Relaxed structures from a DFT study of an S vacancy near the interface of amorphous HfO2 on monolayer WS2

They can include metastable forms and reference structures, such as a clean host or a free molecule. Learned potentials proposed many of the starting structures, and made any amorphous part.

A periodic cell (H16Hf92O192S63W32, charge -1, net moment 1 μB), relaxed in HSE06+D3(BJ):
395
Lattice="12.6809 10.9819 0 -12.6808 10.9819 0 0 0 19.6542" pbc="T T T"
S -8.244 12.333 1.412
S 1.253 1.36 1.475
S -3.469 4.104 1.541
S -0.301 4.103 1.522
S 2.891 4.086 1.53
S -1.881 6.844 1.515
S 1.302 6.839 1.533
S 7.605 6.846 1.524
S -5.067 6.866 1.518
S -9.811 9.612 1.476
S -6.644 9.623 1.507
S -3.464 9.618 1.538
S -0.277 9.605 1.519
S -5.042 12.34 1.458
S 7.608 12.345 1.541
S -6.68 15.073 1.5
S -3.447 15.084 1.515
S -0.28 15.084 1.538
S 6.026 15.092 1.541
S -1.878 17.827 1.51
S 1.293 17.839 1.52
S 4.437 17.862 1.548
S -0.296 20.594 1.502
S 4.436 6.856 1.565
S 2.882 9.604 1.55
S 6.026 9.601 1.566
S 9.2 9.614 1.551
S -1.866 12.35 1.552
S 1.292 12.342 1.555
S 4.443 12.346 1.56
S 10.79 12.352 1.554
S 2.867 15.087 1.565
W -9.818 11.487 2.978
W -6.655 11.518 2.982
W -8.215 14.059 3.032
W -5.066 14.161 3.026
W 1.295 19.684 3.047
W -0.29 0.445 3.074
W -1.88 3.204 3.094
W 1.293 3.169 3.063
W -3.483 5.95 3.068
W -0.292 5.931 3.072
W 2.878 5.907 3.093
W 6.027 5.911 3.078
W -6.647 5.957 3.079
W -8.233 8.736 3.059
W -5.074 8.704 3.058
W -1.868 8.68 3.055
W 1.293 8.668 3.081
W 4.452 8.677 3.113
W 7.61 8.666 3.086
W -3.49 11.448 3.067
W -0.293 11.418 3.097
W 2.864 11.428 3.115
W 6.032 11.43 3.108
W 9.197 11.439 3.092
W -1.876 14.186 3.09
W 1.286 14.173 3.113
W 4.454 14.18 3.107
W 7.617 14.183 3.084
W -3.478 16.916 3.058
W -0.289 16.927 3.072
W 2.869 16.935 3.092
W -1.868 19.661 3.052
S 1.338 1.355 4.601
S 2.919 4.009 4.613
S -3.476 4.128 4.633
S -0.275 4.11 4.623
S 1.294 6.829 4.635
S 4.461 6.822 4.645
S 7.619 6.825 4.622
S -5.067 6.886 4.618
S -1.893 6.852 4.603
S -3.477 9.588 4.578
S -0.291 9.571 4.614
S 9.219 9.569 4.593
S -9.794 9.696 4.581
S -6.671 9.712 4.585
S -1.914 12.344 4.632
S 10.795 12.343 4.636
S -5.13 12.372 4.601
S 7.616 12.359 4.647
S -6.665 14.999 4.594
S -3.498 15.087 4.606
S -0.3 15.115 4.641
S 6.044 15.115 4.637
S -1.895 17.833 4.599
S 1.294 17.868 4.624
S 4.458 17.885 4.62
S -0.279 20.568 4.596
S 2.86 9.583 4.654
S 6.045 9.589 4.66
S 1.268 12.334 4.654
S 4.451 12.348 4.662
S 2.878 15.11 4.657
H -3.679 10.118 6.682
H 9.014 10.114 6.689
H -1.394 7.443 6.925
H -1.396 18.42 6.924
H -3.702 14.388 7.149
H -3.698 3.409 7.153
O 2.47 13.029 7.249
O -0.806 10.669 7.285
O 11.874 10.666 7.284
O -10.209 13.026 7.251
O -0.65 2.583 7.366
O -0.548 7.526 7.372
O -3.55 10.777 7.369
O 9.129 10.781 7.37
O -0.649 13.56 7.361
O -0.55 18.504 7.371
H 6.277 5.44 7.457
Hf -1.984 12.182 7.548
H 6.277 16.418 7.458
O 1.579 4.774 7.637
O -5.974 6.296 7.58
O 6.702 6.302 7.581
Hf 10.702 12.182 7.551
O 1.576 15.752 7.639
O 3.615 6.629 7.673
O 3.617 17.602 7.67
O -8.395 9.799 7.845
O 4.285 9.807 7.846
O -7.372 14.88 7.827
O 5.309 14.871 7.824
O -3.762 13.807 7.92
O 8.919 13.807 7.922
O -10.796 9.781 7.978
O 1.885 9.789 7.982
Hf 3.576 4.74 8.308
Hf -9.608 11.507 8.328
Hf 3.075 11.514 8.338
O -7.53 12.082 8.272
O 5.152 12.084 8.28
Hf 3.575 15.715 8.306
Hf 1.025 2.865 8.351
O -1.695 5.017 8.356
Hf -0.049 9.297 8.42
Hf 1.019 13.847 8.355
O -1.694 15.996 8.357
Hf -0.048 20.275 8.417
O -5.141 8.983 8.508
O 7.54 8.986 8.507
Hf 0.083 5.832 8.581
Hf -9.45 8.23 8.649
Hf 0.083 16.813 8.582
Hf 3.229 8.238 8.652
Hf -6.114 13.584 8.675
Hf 6.571 13.584 8.681
Hf -6.724 10.223 8.859
Hf 5.957 10.223 8.865
O 1.27 7.529 9.082
O 1.27 18.507 9.082
O 1.036 1.127 9.318
Hf -5.499 7.054 9.28
Hf 7.184 7.056 9.281
O -5.204 11.663 9.268
O 7.477 11.663 9.271
O 1.039 12.109 9.321
O -1.994 8.846 9.427
Hf -3.598 10.06 9.419
Hf 9.083 10.061 9.421
O -2.245 11.71 9.45
O -1.995 19.827 9.427
O -3.597 6.434 9.456
O 10.437 11.709 9.452
O -3.596 17.415 9.455
O 2.946 3.222 9.612
Hf -3.085 4.411 9.622
O -7.403 8.084 9.591
O 5.279 8.092 9.593
O 2.946 14.197 9.612
O -5.211 15.37 9.588
Hf -3.086 15.391 9.622
O 7.469 15.37 9.589
O 0.54 4.266 9.902
O 0.541 15.246 9.904
O 3.7 5.546 10.199
O 3.7 16.522 10.197
O -9.529 11.165 10.337
O 3.153 11.166 10.343
O 0.427 9.716 10.375
O 0.426 20.697 10.373
O -0.498 6.552 10.469
O -6.742 13.525 10.544
O 5.938 13.526 10.548
O -0.498 17.533 10.47
O -1.594 3.199 10.605
O -1.593 14.18 10.605
O 3.043 8.294 10.774
O -6.908 10.569 10.793
O 5.774 10.57 10.799
O 3.042 19.272 10.771
O -4.243 8.541 10.875
O 8.436 8.541 10.875
Hf -2.478 7.354 10.956
O -4.144 13.627 11.048
O 8.537 13.626 11.049
Hf -2.479 18.335 10.956
O -6.205 6.22 11.103
O 6.476 6.221 11.102
Hf 0.864 7.953 11.196
Hf -11.519 11.514 11.206
Hf 1.161 11.513 11.21
Hf 0.864 18.935 11.194
Hf 4.604 6.984 11.314
O -3.82 10.927 11.331
O 8.861 10.927 11.332
Hf -2.391 12.551 11.338
Hf 10.29 12.552 11.338
Hf 4.603 17.962 11.314
O -2.433 5.347 11.393
Hf -5.593 12.049 11.445
Hf 7.089 12.05 11.449
O -2.434 16.328 11.393
Hf 2.953 3.993 11.483
Hf 2.952 14.972 11.483
Hf -0.493 4.677 11.648
Hf -5.84 15.141 11.581
Hf 6.84 15.142 11.583
Hf -0.494 15.658 11.65
Hf -8.653 10.199 11.876
Hf 4.028 10.199 11.881
O 1.508 5.409 11.988
O 1.508 16.389 11.989
O 1.795 2.303 12.12
O -1.052 8.265 12.145
O 1.794 13.284 12.122
O -1.053 19.246 12.144
O -0.648 0.774 12.212
O -0.649 11.755 12.212
O 4.889 4.238 12.319
O 4.888 15.222 12.32
O -7.472 8.603 12.508
O 5.209 8.603 12.513
O -10.616 10.24 12.502
O 2.065 10.242 12.506
Hf -4.416 9.302 12.784
Hf 8.263 9.302 12.785
O -3.403 7.403 13.014
O 1.519 7.883 13.047
O -3.405 18.385 13.014
O 1.518 18.862 13.046
O -4.492 4.687 13.063
O -8.132 11.62 13.062
O 4.547 11.622 13.066
O -5.819 13.416 13.066
O 6.861 13.417 13.068
O -4.493 15.669 13.062
O 3.764 6.541 13.156
O -5.552 10.874 13.195
O 7.129 10.876 13.199
O 3.765 17.523 13.161
O -2.872 12.686 13.319
O 9.808 12.686 13.319
O -0.37 3.593 13.385
O -0.371 14.573 13.386
O -2.725 9.838 13.544
O 9.954 9.836 13.544
O 2.79 4.03 13.709
O -0.485 6.164 13.679
O 2.791 15.01 13.708
O -0.486 17.144 13.679
Hf 1.791 6.076 14.004
Hf 1.791 17.056 14.005
Hf -1.623 7.954 14.077
Hf -1.625 18.935 14.076
Hf 1.329 2.605 14.16
O -6.65 5.967 14.22
O 6.031 5.966 14.218
Hf -1.497 11.354 14.153
Hf 11.184 11.353 14.152
Hf 1.329 13.587 14.162
Hf -4.137 14.012 14.306
Hf 8.544 14.012 14.306
Hf -4.617 6.298 14.425
Hf 5.024 7.748 14.356
Hf -7.652 7.753 14.352
O -5.491 8.322 14.411
O 7.187 8.323 14.415
Hf 1.611 9.452 14.402
Hf -4.617 17.28 14.425
Hf 1.61 20.433 14.399
Hf 4.647 4.483 14.469
O -0.422 9.598 14.55
Hf -6.773 11.888 14.464
Hf 5.906 11.889 14.466
Hf 4.647 15.466 14.471
O -0.424 20.579 14.549
O -10.972 11.525 14.684
O 1.712 11.527 14.688
O -9.119 9.101 14.856
O 3.564 9.103 14.858
Hf -1.105 4.794 15.194
O -2.67 6.192 15.159
O -7.883 13.497 15.158
O 4.799 13.498 15.162
Hf -1.105 15.775 15.197
O -2.67 17.175 15.159
O 0.951 4.566 15.341
O 0.95 15.545 15.341
O -0.234 1.768 15.36
O 1.357 7.541 15.392
O -0.231 12.751 15.363
O 1.354 18.521 15.39
O -2.484 3.287 15.472
O -4.854 4.547 15.538
O 3.449 5.85 15.49
O -2.484 14.268 15.473
O -4.853 15.53 15.537
O 3.442 16.821 15.495
O -5.146 12.783 15.557
O 7.532 12.785 15.56
O -6.967 10.305 15.675
O 5.714 10.312 15.685
O -2.484 11.529 15.828
O 10.195 11.529 15.827
O -2.71 8.715 15.899
O 9.968 8.715 15.899
O 2.27 2.596 16.123
O 2.273 13.579 16.127
O -7.436 7.812 16.381
O 5.245 7.817 16.385
O -0.682 6.531 16.462
O -4.821 6.954 16.504
O 7.858 6.955 16.506
O -0.683 17.509 16.466
Hf -5.613 8.912 16.607
Hf 7.067 8.912 16.609
O -7.383 15.509 16.612
O 5.297 15.506 16.616
O -11.026 9.675 16.656
O 1.657 9.676 16.659
Hf -11.388 11.709 16.729
Hf 1.295 11.709 16.732
Hf -8.784 9.512 16.864
Hf 3.898 9.513 16.868
Hf -1.447 2.094 17.051
Hf -2.489 7.125 17.141
Hf -1.446 13.074 17.054
Hf -8.44 13.442 17.117
Hf 4.243 13.445 17.121
Hf -2.489 18.107 17.141
O -0.84 4.081 17.173
O -4.592 10.525 17.175
O 8.087 10.526 17.18
O -0.838 15.06 17.175
Hf 1.237 3.987 17.309
Hf 0.843 7.727 17.267
O -9.333 11.52 17.31
O 3.349 11.521 17.319
Hf 1.237 14.968 17.312
Hf 0.844 18.708 17.267
Hf -5.467 5.083 17.356
Hf -2.407 10.191 17.37
Hf 10.274 10.191 17.368
O -0.599 11.117 17.425
O 12.08 11.118 17.424
Hf -5.467 16.065 17.355
Hf 3.813 5.992 17.468
Hf -4.923 12.543 17.528
Hf 7.755 12.544 17.528
Hf 3.813 16.973 17.469
O 3.068 7.918 17.821
O 3.066 18.897 17.813
O 1.649 5.923 17.867
O -6.868 12.561 17.922
O 5.81 12.56 17.941
O 1.65 16.903 17.869
O -1.044 19.449 17.949
O 0.56 2.217 18.019
O -1.044 8.466 17.953
O 0.564 13.198 18.027
O 3.259 4.003 18.052
O -7.032 9.459 18.149
O -4.844 14.426 18.149
O 3.26 14.982 18.064
O -3.503 5.667 18.248
O 5.649 9.469 18.161
O -2.925 12.259 18.203
O 9.752 12.265 18.202
O 7.83 14.426 18.157
O -3.505 16.653 18.249
O -3.673 8.531 18.287
O 9.011 8.532 18.291
O -7.005 6.078 18.54
O 5.673 6.08 18.539
H -6.851 10.318 18.547
H 5.828 10.343 18.527
H -3.136 4.892 18.677
H -3.14 15.88 18.684
H -6.848 6.804 19.148
H 5.831 6.799 19.154
H -3.767 8.431 19.236
H 8.918 8.423 19.238

A periodic cell (H16Hf92O192S63W32, charge -2), relaxed in HSE06+D3(BJ):
395
Lattice="12.6809 10.9819 0 -12.6808 10.9819 0 0 0 19.6542" pbc="T T T"
S -8.228 12.358 1.385
S -4.979 12.384 1.414
S 1.244 1.394 1.465
S -3.466 4.139 1.536
S -0.311 4.144 1.505
S 2.9 4.112 1.53
S -5.056 6.901 1.503
S -1.872 6.88 1.504
S 1.315 6.87 1.527
S 7.616 6.868 1.523
S -0.254 9.642 1.51
S 2.901 9.635 1.548
S 9.21 9.646 1.549
S -9.802 9.678 1.483
S -6.625 9.664 1.49
S -3.438 9.655 1.515
S -1.83 12.393 1.541
S 7.616 12.379 1.54
S -6.682 15.079 1.518
S -3.418 15.124 1.505
S -0.255 15.128 1.534
S 6.036 15.13 1.539
S -1.86 17.865 1.51
S 1.311 17.886 1.517
S 4.449 17.916 1.541
S -0.286 20.633 1.502
S 4.451 6.876 1.568
S 6.038 9.631 1.567
S 1.316 12.381 1.553
S 4.458 12.381 1.56
S 10.792 12.387 1.554
S 2.885 15.131 1.564
W -6.587 11.585 2.926
W 1.27 3.208 3.047
W -5.054 8.744 3.032
W -1.851 8.718 3.04
W -8.217 8.793 3.048
W -3.459 11.488 3.044
W -9.824 11.593 2.973
W -5.022 14.172 3.007
W 1.309 19.731 3.042
W -0.288 0.486 3.073
W -1.88 3.243 3.09
W 2.884 5.931 3.09
W 6.042 5.928 3.075
W -6.636 6.002 3.071
W -3.476 5.989 3.059
W -0.287 5.967 3.062
W 1.308 8.701 3.074
W 4.466 8.703 3.111
W 7.622 8.693 3.084
W -0.27 11.455 3.09
W 2.882 11.462 3.112
W 6.043 11.463 3.107
W 9.202 11.473 3.091
W -8.271 14.027 3.058
W -1.851 14.227 3.083
W 1.307 14.214 3.111
W 4.468 14.219 3.106
W 7.624 14.22 3.082
W -3.458 16.949 3.056
W -0.267 16.969 3.071
W 2.888 16.982 3.088
W -1.856 19.698 3.05
S -6.64 9.785 4.548
S 1.335 1.415 4.61
S 2.896 4.028 4.623
S -3.472 4.169 4.629
S -0.28 4.151 4.618
S 4.474 6.839 4.64
S 7.632 6.848 4.62
S -5.056 6.935 4.606
S -1.885 6.894 4.591
S 1.302 6.86 4.627
S -3.461 9.629 4.556
S -0.277 9.605 4.604
S 2.874 9.613 4.65
S 9.228 9.599 4.59
S -9.78 9.772 4.563
S -5.1 12.401 4.593
S -1.895 12.379 4.623
S 1.286 12.371 4.649
S 7.624 12.395 4.646
S 10.797 12.38 4.637
S -6.662 14.995 4.577
S -3.479 15.116 4.598
S -0.279 15.155 4.639
S 6.055 15.161 4.632
S -1.878 17.869 4.597
S 1.316 17.914 4.622
S 4.475 17.943 4.611
S -0.266 20.606 4.592
S 6.058 9.617 4.658
S 4.465 12.385 4.661
S 2.896 15.155 4.654
H -3.694 10.127 6.668
H 9.011 10.117 6.683
H -1.353 7.447 6.875
H -1.347 18.424 6.87
H -3.713 14.383 7.141
H -3.708 3.41 7.15
O -0.796 10.677 7.291
O 11.878 10.671 7.293
O -10.199 13.037 7.268
O 2.478 13.033 7.259
O -0.654 2.589 7.385
H 6.279 5.444 7.439
O -0.534 7.528 7.372
O -3.541 10.766 7.37
O 9.13 10.775 7.373
O -0.648 13.564 7.375
O -0.531 18.506 7.372
Hf -1.985 12.185 7.533
Hf 10.701 12.185 7.539
H 6.282 16.418 7.45
O 1.577 4.775 7.648
O -5.971 6.294 7.583
O 6.703 6.302 7.584
O 1.58 15.752 7.645
O 3.619 6.625 7.682
O 3.623 17.599 7.676
O -7.369 14.877 7.838
O 5.314 14.868 7.826
O -8.392 9.799 7.851
O 4.288 9.804 7.851
O -3.764 13.814 7.923
O 8.912 13.81 7.921
O -10.792 9.781 7.986
O 1.89 9.788 7.987
Hf 3.576 4.734 8.309
Hf -9.603 11.507 8.33
Hf 3.079 11.513 8.34
O -7.526 12.082 8.279
O 5.156 12.081 8.282
Hf 3.579 15.711 8.305
Hf 1.026 2.866 8.359
O -1.694 5.019 8.362
Hf -0.046 9.298 8.419
Hf 1.023 13.847 8.359
O -1.687 15.997 8.361
Hf -0.044 20.277 8.418
O -5.137 8.981 8.511
O 7.544 8.982 8.512
Hf 0.084 5.834 8.583
Hf -9.447 8.229 8.65
Hf 0.088 16.815 8.583
Hf 3.231 8.235 8.655
Hf -6.109 13.584 8.673
Hf 6.576 13.582 8.679
Hf -6.719 10.223 8.859
Hf 5.961 10.219 8.866
O 1.273 7.528 9.09
O 1.276 18.505 9.089
O 1.04 1.126 9.324
Hf 7.187 7.05 9.283
Hf -5.496 7.052 9.281
O -5.2 11.661 9.269
O 7.479 11.66 9.272
O 1.046 12.109 9.324
O -1.988 8.847 9.431
Hf -3.593 10.06 9.415
Hf 9.088 10.059 9.418
O -2.25 11.717 9.441
O 10.431 11.715 9.446
O -1.989 19.827 9.431
O -3.595 6.433 9.461
O -3.591 17.415 9.455
O 2.946 3.224 9.623
Hf -3.083 4.41 9.624
O -7.4 8.082 9.594
O 5.283 8.089 9.597
O 2.952 14.196 9.617
O -5.207 15.373 9.593
Hf -3.083 15.39 9.619
O 7.471 15.369 9.593
O 0.54 4.267 9.908
O 0.548 15.246 9.91
O 3.705 5.544 10.204
O 3.703 16.522 10.199
O -9.524 11.167 10.341
O 3.158 11.166 10.346
O 0.43 9.717 10.377
O 0.431 20.696 10.377
O -0.495 6.553 10.473
O -6.735 13.524 10.546
O 5.943 13.522 10.548
O -0.495 17.532 10.472
O -1.593 3.2 10.611
O -1.589 14.18 10.607
O 3.047 8.294 10.777
O -6.903 10.566 10.794
O 5.777 10.567 10.8
O 3.047 19.273 10.773
O -4.24 8.54 10.877
O 8.441 8.538 10.878
Hf -2.475 7.355 10.958
O -4.14 13.625 11.048
O 8.539 13.623 11.048
Hf -2.475 18.334 10.957
O -6.203 6.218 11.106
O 6.48 6.22 11.107
Hf 0.866 7.955 11.198
Hf -11.513 11.513 11.209
Hf 1.166 11.512 11.211
Hf 0.868 18.934 11.197
Hf 4.609 6.982 11.316
O -3.816 10.926 11.331
O 8.865 10.924 11.332
Hf -2.388 12.55 11.333
Hf 10.294 12.549 11.335
Hf 4.606 17.962 11.314
O -2.43 5.348 11.396
Hf -5.589 12.047 11.447
Hf 7.094 12.047 11.448
O -2.431 16.328 11.394
Hf 2.959 3.995 11.489
Hf 2.954 14.974 11.484
Hf -5.834 15.138 11.584
Hf 6.842 15.139 11.584
Hf -0.491 4.678 11.651
Hf -0.492 15.658 11.651
Hf -8.647 10.199 11.878
Hf 4.032 10.195 11.882
O 1.511 5.407 11.993
O 1.509 16.391 11.992
O 1.8 2.301 12.126
O -1.049 8.265 12.148
O 1.797 13.283 12.124
O -1.05 19.244 12.147
O -0.645 0.772 12.211
O -0.646 11.755 12.21
O -7.786 15.216 12.324
O 4.89 15.217 12.32
O -7.469 8.602 12.509
O 5.213 8.602 12.516
O -10.61 10.239 12.506
O 2.068 10.239 12.507
Hf -4.413 9.3 12.785
Hf 8.266 9.298 12.787
O -3.399 7.401 13.015
O 1.522 7.881 13.049
O -3.401 18.382 13.017
O 1.522 18.862 13.049
O -4.488 4.682 13.062
O -8.124 11.616 13.067
O 4.549 11.616 13.069
O -5.813 13.412 13.069
O 6.864 13.413 13.068
O -4.487 15.665 13.065
O 3.767 6.54 13.156
O -5.547 10.872 13.199
O 7.133 10.873 13.199
O 3.767 17.521 13.159
O -2.869 12.685 13.317
O 9.81 12.683 13.317
O -0.367 3.593 13.388
O -0.367 14.574 13.387
O -2.722 9.836 13.543
O 9.957 9.834 13.544
O 2.795 4.03 13.715
O -0.482 6.163 13.68
O 2.793 15.01 13.71
O -0.483 17.144 13.685
Hf 1.796 6.076 14.008
Hf 1.793 17.056 14.008
Hf -1.621 7.952 14.08
Hf -1.622 18.934 14.079
Hf 1.332 2.604 14.163
O -6.647 5.962 14.216
O 6.035 5.965 14.216
Hf -1.495 11.353 14.152
Hf 11.186 11.352 14.152
Hf 1.331 13.587 14.164
Hf -4.135 14.007 14.313
Hf 8.546 14.008 14.306
Hf -4.614 6.293 14.424
Hf -7.649 7.749 14.353
Hf 5.028 7.746 14.359
O -5.489 8.316 14.41
O 7.191 8.32 14.417
Hf 1.613 9.45 14.403
Hf -4.614 17.277 14.428
Hf 1.614 20.431 14.403
Hf 4.652 4.482 14.475
O -0.42 9.597 14.549
Hf -6.767 11.884 14.473
Hf 5.91 11.883 14.468
Hf 4.649 15.463 14.472
O -0.42 20.579 14.547
O -10.969 11.524 14.686
O 1.715 11.525 14.687
O -9.115 9.098 14.859
O 3.566 9.1 14.86
Hf -1.102 4.792 15.195
O -2.668 6.187 15.158
O -7.88 13.494 15.16
O 4.8 13.493 15.16
Hf -1.102 15.774 15.201
O -2.666 17.174 15.163
O 0.954 4.567 15.344
O 0.953 15.545 15.344
O -0.233 1.766 15.357
O 1.356 7.54 15.394
O -0.229 12.749 15.362
O 1.353 18.52 15.394
O -2.482 3.284 15.47
O -4.854 4.542 15.535
O 3.455 5.856 15.491
O -2.479 14.266 15.473
O -4.851 15.529 15.537
O 3.446 16.821 15.494
O -5.141 12.778 15.566
O 7.536 12.781 15.561
O -6.964 10.301 15.684
O 5.716 10.306 15.683
O -2.48 11.526 15.825
O 10.197 11.526 15.826
O -2.71 8.709 15.896
O 9.975 8.712 15.899
O 2.269 2.594 16.124
O 2.275 13.577 16.126
O -7.431 7.805 16.376
O 5.247 7.814 16.388
O -0.682 6.531 16.462
O -4.817 6.946 16.5
O 7.862 6.951 16.506
O -0.679 17.503 16.476
Hf -5.605 8.902 16.614
Hf 7.068 8.906 16.619
O -7.379 15.511 16.605
O 5.299 15.502 16.61
O -11.023 9.674 16.657
O 1.658 9.675 16.658
Hf -11.384 11.707 16.731
Hf 1.296 11.707 16.732
Hf -8.775 9.511 16.868
Hf 3.9 9.511 16.871
Hf -1.444 2.092 17.051
Hf -2.488 7.122 17.142
Hf -1.444 13.07 17.055
Hf -8.438 13.442 17.121
Hf 4.245 13.442 17.12
Hf -2.485 18.107 17.146
O -0.839 4.08 17.171
O -4.588 10.522 17.167
O 8.089 10.523 17.174
O -0.834 15.055 17.176
Hf 1.238 3.987 17.313
Hf 0.844 7.727 17.27
O -9.328 11.518 17.306
O 3.351 11.52 17.317
Hf 1.24 14.966 17.315
Hf 0.849 18.707 17.272
Hf -5.464 5.079 17.356
Hf -2.406 10.19 17.372
Hf 10.277 10.19 17.371
O -0.595 11.113 17.419
O 12.082 11.116 17.42
Hf -5.46 16.06 17.361
Hf 3.817 5.992 17.472
Hf -4.923 12.535 17.544
Hf 7.757 12.539 17.529
Hf 3.816 16.972 17.47
O 3.067 7.918 17.819
O 3.068 18.894 17.806
O 1.649 5.925 17.864
O -6.866 12.573 17.919
O 5.812 12.556 17.936
O 1.655 16.9 17.869
O -1.041 19.451 17.948
O 0.558 2.216 18.015
O 3.26 4.007 18.045
O -1.048 8.466 17.952
O 0.566 13.193 18.025
O -4.818 14.421 18.134
O 3.264 14.979 18.061
O -3.502 5.662 18.242
O -7.023 9.416 18.151
O 5.648 9.471 18.16
O -2.916 12.243 18.201
O 9.754 12.26 18.198
O 7.832 14.42 18.152
O -3.683 8.526 18.278
O 9.01 8.533 18.29
O -3.505 16.657 18.252
O -7.003 6.068 18.536
O 5.676 6.063 18.535
H 5.825 10.342 18.535
H -6.835 10.219 18.646
H -3.138 4.901 18.7
H -3.146 15.902 18.725
H 5.821 6.689 19.248
H -6.853 6.765 19.178
H -3.783 8.441 19.229
H 8.91 8.422 19.237
